Relaxed surfaces of TiW7 (Im-3m)

Miller indices refer to the conventional cell with roughly a = 6.3 Å. A slab's termination, or an adsorbate's site, needn't be the most stable one. Unless it was free, the lattice is the bulk crystal's, which may come from another functional.

A (210) slab (8 Ti and 56 W atoms), relaxed in r2SCAN with the first 20 atoms held:
64
Lattice="6.3254 0 0 0 14.1441 0 0 0 26.0553" pbc="T T F"
W 1.581 2.122 11.613
W 4.744 2.122 11.613
W 1.581 9.194 11.613
W 4.744 9.194 11.613
W 0 0 12.32
W 3.163 0 12.32
W 0 7.072 12.32
Ti 3.163 7.072 12.32
W 1.581 4.95 13.028
W 4.744 4.95 13.028
W 1.581 12.023 13.028
W 4.744 12.023 13.028
Ti 0 2.829 13.735
W 3.163 2.829 13.735
W 0 9.901 13.735
W 3.163 9.901 13.735
W 1.581 0.707 14.442
W 4.744 0.707 14.442
W 1.581 7.779 14.442
W 4.744 7.779 14.442
W 1.498 0.58 7.563
W 4.828 0.58 7.563
Ti 0 5.606 8.141
W 3.163 12.775 8.136
W 0 12.721 8.161
W 3.163 5.512 8.261
W 1.585 3.562 8.787
W 4.74 3.562 8.787
W 1.602 10.615 8.824
W 4.723 10.615 8.824
W 0 1.412 9.485
Ti 3.163 1.427 9.484
W 0 8.544 9.523
W 3.163 8.51 9.498
W 1.575 6.383 10.156
W 4.75 6.383 10.156
W 1.582 13.416 10.223
W 4.744 13.416 10.223
W 0 4.247 10.905
W 3.163 4.239 10.928
Ti 0 11.302 10.932
W 3.163 11.304 10.907
W 0 5.677 15.149
W 0 12.741 15.121
Ti 3.163 12.727 15.131
W 3.163 5.658 15.156
W 1.58 3.553 15.837
W 4.746 3.553 15.837
W 1.581 10.598 15.885
W 4.744 10.598 15.885
W 0 1.399 16.534
W 3.163 8.404 16.531
W 3.163 1.418 16.572
Ti 0 8.449 16.633
W 1.585 6.334 17.236
W 4.74 6.334 17.236
W 1.594 13.402 17.299
W 4.731 13.402 17.299
W 3.163 11.392 17.784
W 0 11.48 17.804
W 0 4.224 17.875
Ti 3.163 4.236 17.987
W 1.473 2.143 18.461
W 4.853 2.143 18.461
